Relaxed point defects in CdZnGe2O6 (R-3)

Each is one defect in a periodic cell, named by the atoms that it adds and removes. Nearby atoms may have rearranged, and its site needn't be the most stable one. Unless it was free, the lattice is the bulk crystal's, which may come from another functional.

One interstitial Ge atom (Cd8Ge17O48Zn8, charge +2), loosely relaxed in r2SCAN:
81
Lattice="-10.0792 0 0 -5.0396 -8.7289 0 -5.0396 -2.9096 9.631" pbc="T T T"
Zn -12.534 -7.308 0.431
Zn -7.526 -7.27 0.46
Zn -5.008 -2.896 0.463
Zn -10 -2.938 0.657
O -5.643 -7.278 1.114
O -13.497 -5.665 1.091
O -13.395 -8.956 1.186
O -10.69 -7.218 1.2
O -5.919 -4.537 1.155
O -8.355 -8.893 1.259
O -8.482 -5.725 1.265
O -10.907 -4.55 1.264
O -8.155 -2.869 1.273
O -3.165 -2.82 1.255
O -11.02 -1.374 1.259
O -5.935 -1.35 1.305
Ge -15.045 -8.765 2.095
Ge -10.004 -8.712 2.141
Ge -4.988 -5.829 2.095
Ge -12.574 -4.354 2.111
Ge -7.507 -4.394 2.18
Ge -10.03 -5.833 2.381
Ge -7.5 -1.48 2.4
Ge -2.464 -1.443 2.438
O -14.333 -7.298 3.132
O -4.05 -4.579 3.238
O -11.591 -8.859 3.341
O -11.691 -5.654 3.304
O -6.522 -5.677 3.279
O -9.083 -1.191 3.342
O -6.419 -8.92 3.37
O -9.553 -7.321 3.376
O -8.998 -4.626 3.385
O -12.026 -3 3.378
O -6.934 -2.997 3.395
O -4.03 -1.108 3.403
Ge -12.458 -7.317 4.116
Cd -7.628 -7.35 4.317
Cd -10.028 -2.929 4.282
Cd -4.95 -2.827 4.309
Cd -14.944 -5.946 4.823
Cd -15.028 -8.91 5.319
Cd -10.085 -8.727 5.349
Cd -12.413 -4.387 5.331
Cd -7.603 -4.311 5.344
O -16.069 -10.559 6.221
O -11.001 -10.494 6.248
O -8.068 -8.717 6.239
O -10.488 -4.36 6.239
O -13.627 -2.782 6.235
O -8.583 -2.628 6.234
O -13.148 -8.658 6.347
O -11.044 -7.061 6.32
O -8.386 -6.141 6.255
O -15.978 -7.148 6.384
O -5.629 -4.42 6.354
O -13.493 -5.94 6.51
Ge -17.619 -10.248 7.18
Ge -12.58 -10.187 7.231
Ge -9.992 -5.847 7.233
Ge -12.538 -7.272 7.506
Ge -7.502 -7.336 7.468
Ge -15.087 -5.845 7.521
Ge -10.038 -2.941 7.461
Ge -5.036 -2.939 7.46
O -9.062 -10.34 8.343
O -14.117 -10.339 8.402
O -16.925 -8.862 8.363
O -11.888 -8.817 8.415
O -9.135 -7.114 8.386
O -11.546 -5.932 8.432
O -9.344 -4.446 8.391
O -11.697 -2.785 8.365
O -6.678 -2.761 8.37
O -14.163 -7.121 8.545
O -6.588 -6.016 8.484
O -14.484 -4.389 8.523
Zn -10.022 -8.752 8.923
Zn -15.089 -8.779 9.115
Zn -12.584 -4.386 9.116
Zn -7.516 -4.381 9.171

One interstitial Ge atom (Cd8Ge17O48Zn8, charge +3, atomic moments summing to 0.8 μB), loosely relaxed in r2SCAN:
81
Lattice="-10.0792 0 0 -5.0396 -8.7289 0 -5.0396 -2.9096 9.631" pbc="T T T"
Zn -5.057 -8.734 0.02
Ge -7.689 -7.206 0.402
Zn -5.09 -2.865 0.528
Zn -12.565 -7.229 0.551
Zn -10.136 -2.997 0.563
O -8.402 -8.772 1.228
O -10.754 -7.195 1.243
O -8.524 -5.752 1.222
O -13.692 -5.721 1.206
O -11.019 -4.601 1.216
O -5.964 -4.513 1.232
O -8.284 -2.78 1.237
O -3.199 -2.786 1.201
O -6.089 -1.288 1.244
O -5.929 -7.265 1.269
O -10.985 -1.312 1.349
O -13.601 -8.791 1.363
Ge -12.659 -4.364 2.148
Ge -10.133 -8.69 2.187
Ge -7.604 -4.326 2.171
Ge -5.116 -5.765 2.424
Ge -2.54 -1.457 2.426
Ge -15.169 -8.743 2.531
Ge -10.162 -5.825 2.455
Ge -7.598 -1.428 2.451
O -4.058 -4.555 3.333
O -9.133 -4.544 3.292
O -12.067 -2.975 3.329
O -4.135 -1.15 3.298
O -11.616 -8.915 3.38
O -9.56 -7.305 3.39
O -11.756 -5.57 3.354
O -6.694 -5.516 3.358
O -7.074 -2.946 3.374
O -6.616 -9.001 3.518
O -14.677 -7.24 3.454
O -9.119 -1.164 3.546
Cd -5.083 -2.871 4.182
Cd -12.659 -7.282 4.397
Cd -7.601 -7.225 4.379
Cd -10.157 -2.925 4.405
Cd -10.102 -8.71 5.28
Cd -12.662 -4.387 5.262
Cd -7.625 -4.322 5.271
Cd -15.165 -8.712 5.482
O -13.626 -2.604 6.135
O -11.132 -10.464 6.189
O -5.615 -4.346 6.183
O -8.173 -8.642 6.301
O -11.142 -7.096 6.33
O -16.199 -7.028 6.302
O -13.569 -6.087 6.312
O -8.536 -6.032 6.296
O -10.734 -4.304 6.316
O -16.087 -10.443 6.35
O -13.191 -8.671 6.363
O -8.659 -2.71 6.37
Ge -12.652 -10.2 7.215
Ge -17.689 -10.147 7.232
Ge -15.156 -5.812 7.235
Ge -10.135 -5.814 7.227
Ge -5.041 -2.899 7.158
Ge -12.646 -7.258 7.512
Ge -7.607 -7.238 7.475
Ge -10.173 -2.92 7.525
O -9.267 -10.3 8.319
O -14.444 -4.316 8.326
O -17.069 -8.779 8.432
O -9.213 -7.017 8.426
O -11.648 -5.983 8.444
O -6.574 -5.91 8.433
O -6.751 -2.769 8.444
O -14.14 -10.268 8.532
O -11.975 -8.883 8.522
O -14.287 -7.063 8.45
O -9.535 -4.409 8.458
O -11.839 -2.695 8.454
Zn -15.241 -8.67 9.132
Zn -10.065 -8.6 9.113
Zn -7.701 -4.454 9.068
Zn -12.564 -4.422 9.132

O in place of one Cd atom (Cd7Ge16O49Zn8, charge +2), loosely relaxed in r2SCAN:
80
Lattice="-10.0792 0 0 -5.0396 -8.7289 0 -5.0396 -2.9096 9.631" pbc="T T T"
Zn -12.573 -7.235 0.539
Zn -5.048 -2.902 0.523
Zn -7.619 -7.304 0.667
Zn -10.031 -2.922 0.675
O -13.443 -8.873 1.19
O -8.46 -8.94 1.218
O -5.733 -7.192 1.165
O -13.585 -5.68 1.195
O -8.542 -5.674 1.241
O -10.951 -4.56 1.213
O -5.939 -4.55 1.204
O -3.168 -2.852 1.17
O -8.171 -2.83 1.2
O -11.06 -1.352 1.165
O -10.721 -7.196 1.267
O -6 -1.313 1.252
Ge -12.603 -4.373 2.138
Ge -15.106 -8.723 2.161
Ge -10.061 -8.712 2.197
Ge -7.568 -4.342 2.185
Ge -5.054 -5.797 2.382
Ge -2.52 -1.469 2.381
Ge -7.524 -1.435 2.412
Ge -10.066 -5.802 2.463
O -6.522 -8.987 3.282
O -14.586 -7.292 3.286
O -4.021 -4.565 3.327
O -12.02 -2.98 3.316
O -9.094 -1.153 3.279
O -11.555 -8.923 3.396
O -9.458 -7.311 3.384
O -11.685 -5.573 3.354
O -6.644 -5.556 3.362
O -9.098 -4.484 3.357
O -6.989 -2.952 3.36
O -4.089 -1.192 3.366
Cd -7.433 -7.38 4.328
Cd -12.687 -7.276 4.273
Cd -5.046 -2.917 4.326
Cd -10.102 -2.642 4.382
Cd -7.636 -4.391 5.25
Cd -12.532 -4.317 5.21
Cd -10.061 -8.714 5.28
O -14.988 -8.484 5.678
O -13.718 -8.535 6.09
O -15.693 -7.417 6.101
O -10.601 -4.317 6.243
O -13.633 -2.7 6.235
O -16.053 -10.476 6.304
O -11.073 -10.444 6.252
O -8.073 -8.679 6.267
O -11.176 -7.068 6.26
O -8.474 -6.186 6.264
O -13.488 -6.004 6.306
O -5.625 -4.37 6.254
O -8.582 -2.688 6.274
Ge -17.64 -10.214 7.224
Ge -10.078 -5.809 7.188
Ge -12.592 -10.347 7.329
Ge -15.035 -5.747 7.3
Ge -5.032 -2.904 7.427
Ge -12.575 -7.11 7.548
Ge -10.078 -2.934 7.48
Ge -7.735 -7.384 7.574
O -12.04 -8.765 8.162
O -6.584 -6.074 8.166
O -9.129 -10.284 8.338
O -14.148 -10.306 8.411
O -16.976 -8.822 8.419
O -14.23 -7.067 8.414
O -9.327 -7.14 8.413
O -11.59 -5.86 8.426
O -9.357 -4.456 8.365
O -14.462 -4.387 8.412
O -11.728 -2.754 8.392
O -6.652 -2.788 8.419
Zn -10.19 -8.81 9.17
Zn -15.112 -8.717 9.214
Zn -7.508 -4.449 9.158
Zn -12.619 -4.306 9.224

O in place of one Cd atom (Cd7Ge16O49Zn8, charge -2), loosely relaxed in r2SCAN:
80
Lattice="-10.0792 0 0 -5.0396 -8.7289 0 -5.0396 -2.9096 9.631" pbc="T T T"
Zn -7.596 -7.281 0.534
Zn -10.065 -3.022 0.517
Zn -5.03 -2.941 0.482
Zn -12.536 -7.232 0.571
O -8.45 -8.99 1.133
O -13.423 -8.898 1.111
O -5.708 -7.196 1.118
O -11.015 -1.42 1.098
O -13.602 -5.713 1.243
O -8.207 -2.881 1.224
O -3.195 -2.936 1.231
O -5.978 -1.367 1.235
O -10.696 -7.249 1.262
O -8.549 -5.704 1.263
O -10.953 -4.625 1.285
O -5.936 -4.536 1.27
Ge -15.106 -8.751 2.059
Ge -10.018 -8.755 2.178
Ge -12.599 -4.44 2.201
Ge -7.586 -4.389 2.2
Ge -2.504 -1.545 2.314
Ge -5.083 -5.827 2.395
Ge -7.517 -1.461 2.351
Ge -10.071 -5.886 2.483
O -6.588 -8.934 3.03
O -9.077 -1.141 3.208
O -11.541 -8.947 3.34
O -14.648 -7.338 3.266
O -12.003 -3.032 3.319
O -4.057 -1.241 3.324
O -9.367 -7.375 3.361
O -11.716 -5.708 3.391
O -6.669 -5.61 3.375
O -9.103 -4.566 3.395
O -4.042 -4.607 3.381
O -7.015 -2.971 3.373
Cd -5.042 -2.888 4.331
Cd -9.982 -2.755 4.298
Cd -12.887 -7.519 4.426
Cd -6.978 -7.601 4.558
O -16.065 -9.816 5.19
Cd -10.025 -8.572 5.228
Cd -12.557 -4.392 5.244
Cd -7.604 -4.427 5.266
O -10.975 -10.369 6.212
O -5.612 -4.285 6.219
O -13.202 -8.635 6.323
O -11.119 -6.983 6.272
O -8.52 -6.053 6.338
O -13.55 -6.047 6.284
O -10.653 -4.205 6.302
O -13.547 -2.656 6.263
O -8.569 -2.674 6.294
O -8.185 -8.619 6.396
O -16.146 -7.069 6.424
O -15.965 -10.098 6.625
Ge -12.582 -10.12 7.19
Ge -15.13 -5.795 7.232
Ge -10.109 -5.764 7.238
Ge -17.689 -10.113 7.323
Ge -5.031 -2.875 7.393
Ge -12.617 -7.251 7.462
Ge -10.026 -2.871 7.522
Ge -7.58 -7.216 7.552
O -14.449 -4.379 8.324
O -6.662 -2.691 8.315
O -9.137 -10.303 8.396
O -11.917 -8.745 8.403
O -14.249 -7.045 8.45
O -11.652 -5.881 8.399
O -9.402 -4.401 8.412
O -11.697 -2.688 8.429
O -14.078 -10.289 8.47
O -9.26 -7.052 8.455
O -6.592 -5.881 8.463
O -17.057 -8.736 8.563
Zn -15.13 -8.717 9.087
Zn -10.092 -8.739 9.15
Zn -12.638 -4.308 9.104
Zn -7.523 -4.282 9.105

O in place of one Cd atom (Cd7Ge16O49Zn8, charge -4), loosely relaxed in r2SCAN:
80
Lattice="-10.0792 0 0 -5.0396 -8.7289 0 -5.0396 -2.9096 9.631" pbc="T T T"
Zn -5.04 -2.909 0.469
Zn -7.629 -7.298 0.612
Zn -12.585 -7.201 0.616
Zn -10.019 -2.953 0.631
O -13.415 -8.926 0.993
O -5.721 -7.157 0.994
O -11.108 -1.373 0.989
O -8.571 -8.964 1.129
O -13.556 -5.551 1.125
O -8.101 -2.943 1.124
O -10.745 -7.187 1.3
O -8.562 -5.713 1.299
O -10.932 -4.558 1.301
O -5.926 -4.492 1.269
O -3.229 -2.886 1.271
O -5.966 -1.352 1.27
Ge -15.12 -8.732 1.944
Ge -10.1 -8.704 2.217
Ge -12.568 -4.361 2.216
Ge -7.574 -4.398 2.216
Ge -5.026 -5.779 2.29
Ge -7.535 -1.489 2.291
Ge -2.561 -1.463 2.29
Ge -10.08 -5.821 2.534
O -6.684 -8.754 2.832
O -14.312 -7.294 2.817
O -9.249 -1.434 2.807
O -11.669 -8.936 3.342
O -6.59 -5.639 3.342
O -11.984 -2.891 3.343
O -9.444 -7.344 3.401
O -11.72 -5.615 3.401
O -4.018 -4.588 3.367
O -9.082 -4.507 3.401
O -7.006 -2.96 3.365
O -4.099 -1.187 3.364
Cd -5.042 -2.91 4.33
Cd -13.232 -7.725 4.582
Cd -6.813 -7.607 4.59
Cd -10.161 -2.104 4.583
O -15.095 -8.725 4.766
Cd -10.028 -8.572 5.245
Cd -12.491 -4.481 5.245
Cd -7.721 -4.398 5.243
O -10.991 -10.377 6.225
O -5.676 -4.327 6.228
O -13.574 -2.746 6.227
O -11.124 -7.039 6.324
O -8.5 -6.109 6.329
O -10.617 -4.297 6.324
O -8.132 -8.69 6.357
O -13.545 -6.062 6.361
O -8.563 -2.692 6.355
O -16.035 -10.415 6.517
O -13.192 -8.668 6.517
O -16.13 -7.089 6.527
Ge -10.083 -5.815 7.237
Ge -17.631 -10.204 7.29
Ge -12.586 -10.161 7.287
Ge -15.146 -5.813 7.296
Ge -5.042 -2.907 7.356
Ge -12.605 -7.272 7.558
Ge -7.56 -7.272 7.561
Ge -10.081 -2.9 7.555
O -9.12 -10.337 8.326
O -14.478 -4.389 8.331
O -6.649 -2.722 8.326
O -9.24 -7.099 8.438
O -11.616 -5.904 8.437
O -9.393 -4.443 8.436
O -14.101 -10.329 8.527
O -17.023 -8.81 8.531
O -11.901 -8.761 8.514
O -14.242 -7.04 8.533
O -6.623 -5.92 8.517
O -11.721 -2.768 8.513
Zn -10.053 -8.786 9.094
Zn -15.124 -8.726 9.123
Zn -12.666 -4.356 9.093
Zn -7.527 -4.306 9.093

O in place of one Cd atom (Cd7Ge16O49Zn8, charge +1, atomic moments summing to 0.9 μB), loosely relaxed in r2SCAN:
80
Lattice="-10.0792 0 0 -5.0396 -8.7289 0 -5.0396 -2.9096 9.631" pbc="T T T"
Zn -12.572 -7.245 0.539
Zn -5.054 -2.894 0.522
Zn -7.62 -7.3 0.633
Zn -10.032 -2.919 0.659
O -13.446 -8.879 1.188
O -8.455 -8.933 1.22
O -5.736 -7.191 1.159
O -13.584 -5.678 1.191
O -8.545 -5.673 1.241
O -10.949 -4.56 1.21
O -5.943 -4.543 1.206
O -3.17 -2.854 1.17
O -8.173 -2.826 1.208
O -11.058 -1.352 1.165
O -10.716 -7.194 1.264
O -5.99 -1.312 1.265
Ge -12.602 -4.377 2.138
Ge -15.103 -8.718 2.165
Ge -10.056 -8.708 2.201
Ge -7.571 -4.342 2.186
Ge -5.058 -5.794 2.372
Ge -2.518 -1.469 2.374
Ge -7.52 -1.426 2.41
Ge -10.065 -5.803 2.463
O -6.519 -8.994 3.274
O -14.59 -7.281 3.267
O -11.683 -5.574 3.348
O -4.025 -4.564 3.321
O -12.023 -2.979 3.307
O -9.087 -1.145 3.284
O -11.553 -8.912 3.392
O -9.441 -7.306 3.385
O -6.647 -5.551 3.356
O -9.104 -4.478 3.355
O -6.989 -2.948 3.359
O -4.085 -1.193 3.367
Cd -7.396 -7.389 4.341
Cd -12.718 -7.28 4.291
Cd -5.047 -2.92 4.32
Cd -10.11 -2.623 4.382
Cd -7.648 -4.393 5.244
Cd -12.524 -4.317 5.209
Cd -10.058 -8.716 5.273
O -14.93 -8.485 5.767
O -15.673 -7.363 6.12
O -11.095 -10.436 6.247
O -13.598 -8.533 6.178
O -5.643 -4.369 6.246
O -10.602 -4.348 6.245
O -13.657 -2.706 6.225
O -16.078 -10.515 6.28
O -8.073 -8.688 6.268
O -11.161 -7.082 6.27
O -8.464 -6.189 6.261
O -13.466 -5.971 6.336
O -8.594 -2.7 6.278
Ge -17.637 -10.233 7.212
Ge -10.073 -5.826 7.196
Ge -12.625 -10.319 7.308
Ge -15.035 -5.752 7.279
Ge -5.056 -2.905 7.418
Ge -12.578 -7.126 7.539
Ge -10.107 -2.94 7.466
Ge -7.719 -7.386 7.562
O -12.037 -8.776 8.205
O -6.585 -6.067 8.177
O -9.138 -10.291 8.326
O -14.166 -10.314 8.403
O -16.983 -8.827 8.411
O -9.311 -7.148 8.408
O -14.221 -7.041 8.431
O -11.587 -5.877 8.43
O -9.37 -4.457 8.369
O -14.481 -4.386 8.41
O -11.742 -2.757 8.409
O -6.68 -2.779 8.404
Zn -7.518 -4.447 9.146
Zn -10.183 -8.811 9.163
Zn -15.116 -8.709 9.189
Zn -12.635 -4.317 9.21

O in place of one Cd atom (Cd7Ge16O49Zn8, charge -1, atomic moments summing to 0.9 μB), loosely relaxed in r2SCAN:
80
Lattice="-10.0792 0 0 -5.0396 -8.7289 0 -5.0396 -2.9096 9.631" pbc="T T T"
Zn -7.571 -7.268 0.508
Zn -10.057 -2.978 0.5
Zn -5.009 -2.93 0.489
Zn -12.547 -7.231 0.592
O -13.42 -8.897 1.128
O -8.417 -8.955 1.178
O -10.688 -7.229 1.248
O -5.708 -7.208 1.162
O -13.575 -5.694 1.243
O -5.908 -4.539 1.241
O -8.194 -2.863 1.206
O -11.025 -1.39 1.159
O -5.967 -1.344 1.221
O -8.54 -5.695 1.254
O -10.942 -4.595 1.284
O -3.17 -2.91 1.27
Ge -15.104 -8.741 2.119
Ge -10.019 -8.74 2.179
Ge -12.575 -4.421 2.224
Ge -7.562 -4.367 2.174
Ge -7.504 -1.451 2.347
Ge -5.052 -5.814 2.395
Ge -2.498 -1.521 2.368
Ge -10.061 -5.862 2.481
O -6.539 -8.996 3.205
O -9.068 -1.157 3.231
O -11.541 -8.926 3.332
O -14.622 -7.324 3.278
O -4.068 -1.224 3.343
O -9.37 -7.355 3.366
O -11.691 -5.681 3.397
O -6.641 -5.566 3.355
O -9.073 -4.558 3.381
O -4.019 -4.594 3.384
O -11.981 -3.001 3.39
O -6.993 -2.956 3.352
Cd -5.043 -2.899 4.341
Cd -9.973 -2.76 4.293
Cd -12.865 -7.49 4.439
Cd -7.208 -7.432 4.457
Cd -10.076 -8.623 5.228
Cd -12.565 -4.409 5.272
Cd -7.602 -4.418 5.265
O -15.63 -9.433 5.445
O -11.011 -10.397 6.231
O -5.636 -4.294 6.234
O -16.097 -10.325 6.322
O -8.18 -8.65 6.331
O -13.213 -8.644 6.321
O -16.178 -7.037 6.343
O -11.134 -7.03 6.279
O -13.557 -6.057 6.294
O -8.536 -6.074 6.304
O -10.633 -4.258 6.292
O -13.6 -2.677 6.261
O -8.6 -2.686 6.276
Ge -12.608 -10.131 7.186
Ge -15.149 -5.812 7.216
Ge -10.115 -5.819 7.231
Ge -17.761 -10.128 7.304
Ge -5.074 -2.901 7.412
Ge -12.637 -7.267 7.471
Ge -7.573 -7.231 7.496
Ge -10.007 -2.963 7.53
O -14.476 -4.398 8.349
O -11.702 -2.697 8.316
O -6.71 -2.707 8.339
O -14.151 -10.304 8.404
O -9.168 -10.309 8.4
O -11.954 -8.774 8.425
O -14.273 -7.063 8.44
O -9.241 -7.085 8.431
O -11.652 -5.902 8.394
O -6.6 -5.915 8.45
O -9.393 -4.452 8.433
O -17.024 -8.785 8.459
Zn -15.131 -8.722 9.14
Zn -12.641 -4.318 9.1
Zn -10.114 -8.732 9.158
Zn -7.513 -4.327 9.157

O in place of one Cd atom (Cd7Ge16O49Zn8, charge -3, atomic moments summing to 0.8 μB), loosely relaxed in r2SCAN:
80
Lattice="-10.0792 0 0 -5.0396 -8.7289 0 -5.0396 -2.9096 9.631" pbc="T T T"
Zn -5.037 -2.906 0.478
Zn -7.645 -7.262 0.559
Zn -12.545 -7.206 0.564
Zn -10.048 -2.989 0.565
O -13.418 -8.899 1.017
O -5.744 -7.17 1.017
O -11.077 -1.386 1.018
O -8.503 -8.949 1.163
O -13.577 -5.616 1.159
O -8.155 -2.887 1.161
O -10.716 -7.196 1.299
O -8.566 -5.683 1.298
O -10.954 -4.579 1.299
O -5.94 -4.491 1.268
O -3.217 -2.896 1.27
O -5.958 -1.338 1.271
Ge -15.119 -8.727 1.925
Ge -10.061 -8.704 2.218
Ge -12.587 -4.392 2.216
Ge -7.591 -4.362 2.216
Ge -5.059 -5.783 2.31
Ge -7.52 -1.453 2.311
Ge -2.538 -1.488 2.312
Ge -10.078 -5.819 2.535
O -6.588 -8.874 2.974
O -14.465 -7.311 2.966
O -9.18 -1.272 2.969
O -6.629 -5.609 3.349
O -11.985 -2.938 3.35
O -11.624 -8.91 3.351
O -9.399 -7.332 3.405
O -11.73 -5.653 3.404
O -4.033 -4.598 3.365
O -9.111 -4.474 3.403
O -7.008 -2.938 3.363
O -4.079 -1.192 3.366
Cd -5.041 -2.909 4.328
Cd -13.113 -7.642 4.544
Cd -6.974 -7.529 4.545
Cd -10.152 -2.263 4.547
O -15.117 -8.718 4.891
Cd -10.039 -8.584 5.249
Cd -12.495 -4.469 5.248
Cd -7.707 -4.4 5.247
O -10.994 -10.384 6.218
O -5.67 -4.327 6.219
O -13.576 -2.744 6.218
O -8.127 -8.688 6.334
O -11.121 -7.039 6.325
O -13.545 -6.072 6.334
O -8.502 -6.109 6.326
O -10.616 -4.304 6.325
O -8.57 -2.689 6.33
O -16.035 -10.431 6.466
O -13.184 -8.665 6.462
O -16.139 -7.087 6.468
Ge -10.081 -5.817 7.248
Ge -17.633 -10.207 7.26
Ge -12.586 -10.163 7.257
Ge -15.146 -5.815 7.26
Ge -5.041 -2.909 7.357
Ge -12.606 -7.273 7.541
Ge -7.558 -7.277 7.543
Ge -10.079 -2.903 7.541
O -9.117 -10.335 8.32
O -14.476 -4.398 8.321
O -6.654 -2.724 8.318
O -9.232 -7.105 8.44
O -11.622 -5.91 8.439
O -9.39 -4.438 8.439
O -14.105 -10.322 8.502
O -17.013 -8.813 8.505
O -11.912 -8.77 8.49
O -14.248 -7.051 8.504
O -6.611 -5.926 8.492
O -11.722 -2.758 8.491
Zn -10.058 -8.791 9.094
Zn -15.124 -8.729 9.128
Zn -12.669 -4.353 9.095
Zn -7.518 -4.308 9.096

O in place of one Zn atom (Cd8Ge16O49Zn7, charge +2), loosely relaxed in r2SCAN:
80
Lattice="-10.0792 0 0 -5.0396 -8.7289 0 -5.0396 -2.9096 9.631" pbc="T T T"
Zn -10.059 -3.012 0.475
Zn -5.044 -2.904 0.526
Zn -12.635 -7.318 0.605
Zn -7.522 -7.218 0.563
O -13.47 -8.939 1.245
O -8.441 -8.876 1.203
O -5.674 -7.214 1.226
O -13.565 -5.69 1.183
O -5.903 -4.551 1.217
O -3.192 -2.824 1.215
O -11.047 -1.355 1.231
O -10.814 -7.255 1.303
O -8.497 -5.711 1.296
O -10.971 -4.506 1.291
O -8.212 -2.843 1.252
O -6.015 -1.346 1.261
Ge -15.121 -8.745 2.167
Ge -10.083 -8.738 2.191
Ge -12.596 -4.35 2.154
Ge -7.547 -4.371 2.181
Ge -10.083 -5.803 2.358
Ge -5.018 -5.822 2.399
Ge -7.55 -1.462 2.447
Ge -2.516 -1.449 2.389
O -14.546 -7.334 3.347
O -4.006 -4.582 3.328
O -11.565 -8.975 3.408
O -6.54 -8.941 3.36
O -9.523 -7.318 3.364
O -11.667 -5.562 3.355
O -6.565 -5.503 3.381
O -9.043 -4.592 3.383
O -7.014 -2.966 3.402
O -12.097 -2.946 3.377
O -9.141 -1.18 3.39
O -4.082 -1.163 3.371
Cd -7.533 -7.207 4.217
Cd -10.122 -2.925 4.209
Cd -12.581 -7.291 4.332
Cd -5.029 -2.916 4.292
Cd -12.608 -4.409 5.21
Cd -15.144 -8.736 5.272
Cd -9.939 -8.664 5.268
Cd -7.624 -4.269 5.284
O -16.091 -10.506 6.211
O -10.921 -10.404 6.238
O -13.54 -6.078 6.242
O -8.553 -6.075 6.163
O -10.623 -4.361 6.174
O -13.662 -2.747 6.216
O -13.205 -8.661 6.298
O -11.112 -7.11 6.288
O -16.139 -7.039 6.251
O -5.666 -4.283 6.279
O -8.016 -8.689 6.497
O -8.59 -2.591 6.464
Ge -12.442 -10.099 7.148
Ge -17.671 -10.341 7.162
Ge -15.114 -5.785 7.199
Ge -10.119 -5.842 7.206
Ge -7.588 -7.087 7.35
Ge -10.176 -3.013 7.358
Ge -12.629 -7.249 7.475
Ge -5.042 -2.921 7.473
O -11.763 -2.826 8.341
O -9.039 -10.299 8.407
O -11.959 -8.792 8.411
O -9.172 -7.072 8.369
O -14.237 -6.987 8.396
O -11.617 -5.934 8.39
O -6.611 -5.907 8.367
O -14.468 -4.403 8.392
O -9.424 -4.408 8.352
O -6.706 -2.652 8.396
O -14.549 -10.07 8.451
O -16.542 -8.979 8.528
O -15.279 -9.05 8.951
Zn -10.061 -8.699 9.157
Zn -12.643 -4.432 9.216
Zn -7.565 -4.326 9.167

O in place of one Zn atom (Cd8Ge16O49Zn7, charge -2), loosely relaxed in r2SCAN:
80
Lattice="-10.0792 0 0 -5.0396 -8.7289 0 -5.0396 -2.9096 9.631" pbc="T T T"
Zn -7.711 -7.203 0.403
Zn -10.084 -3.118 0.361
Zn -5.028 -2.9 0.485
Zn -12.496 -7.298 0.7
O -13.462 -8.896 1.245
O -5.901 -4.529 1.249
O -8.228 -2.826 1.23
O -11.021 -1.393 1.249
O -8.401 -8.919 1.272
O -10.696 -7.271 1.335
O -5.767 -7.225 1.253
O -13.601 -5.718 1.286
O -8.503 -5.679 1.312
O -10.99 -4.518 1.342
O -3.194 -2.865 1.282
O -5.984 -1.345 1.293
Ge -15.131 -8.734 2.171
Ge -10.047 -8.738 2.244
Ge -12.604 -4.385 2.228
Ge -7.558 -4.352 2.179
Ge -10.073 -5.818 2.374
Ge -5.051 -5.834 2.416
Ge -2.488 -1.473 2.415
Ge -7.555 -1.446 2.42
O -11.563 -8.974 3.414
O -6.515 -8.979 3.394
O -14.571 -7.338 3.37
O -9.498 -7.318 3.43
O -11.663 -5.594 3.401
O -6.604 -5.513 3.388
O -9.062 -4.572 3.384
O -4.023 -4.596 3.394
O -12.052 -2.963 3.418
O -7.017 -2.954 3.368
O -9.129 -1.164 3.374
O -4.06 -1.178 3.412
Cd -7.523 -7.263 4.285
Cd -10.06 -2.884 4.333
Cd -5.052 -2.902 4.293
Cd -12.605 -7.31 4.376
Cd -7.565 -4.368 5.295
Cd -12.535 -4.327 5.302
Cd -15.186 -8.718 5.411
Cd -9.966 -8.724 5.367
O -16.099 -6.871 6.109
O -11.071 -10.413 6.204
O -13.457 -6.06 6.199
O -8.503 -6.099 6.222
O -5.568 -4.257 6.162
O -8.601 -2.684 6.199
O -13.65 -2.649 6.161
O -16.066 -10.491 6.296
O -13.195 -8.652 6.291
O -7.975 -8.666 6.325
O -11.075 -7.103 6.309
O -10.579 -4.354 6.262
Ge -17.674 -10.295 7.235
Ge -12.644 -10.185 7.213
Ge -10.054 -5.849 7.236
Ge -15.037 -5.737 7.151
Ge -7.451 -7.149 7.398
Ge -5.098 -2.889 7.383
Ge -12.6 -7.271 7.5
Ge -10.06 -2.934 7.488
O -9.218 -10.342 8.307
O -16.334 -8.239 8.297
O -6.551 -5.737 8.283
O -14.413 -4.344 8.289
O -11.747 -2.92 8.313
O -6.696 -2.743 8.328
O -14.09 -10.398 8.393
O -11.92 -8.795 8.402
O -9.115 -7.108 8.383
O -14.192 -6.911 8.361
O -11.567 -5.963 8.427
O -9.38 -4.469 8.408
O -17.317 -9.216 8.692
Zn -10.019 -8.746 9.127
Zn -12.645 -4.436 9.154
Zn -7.543 -4.301 9.175
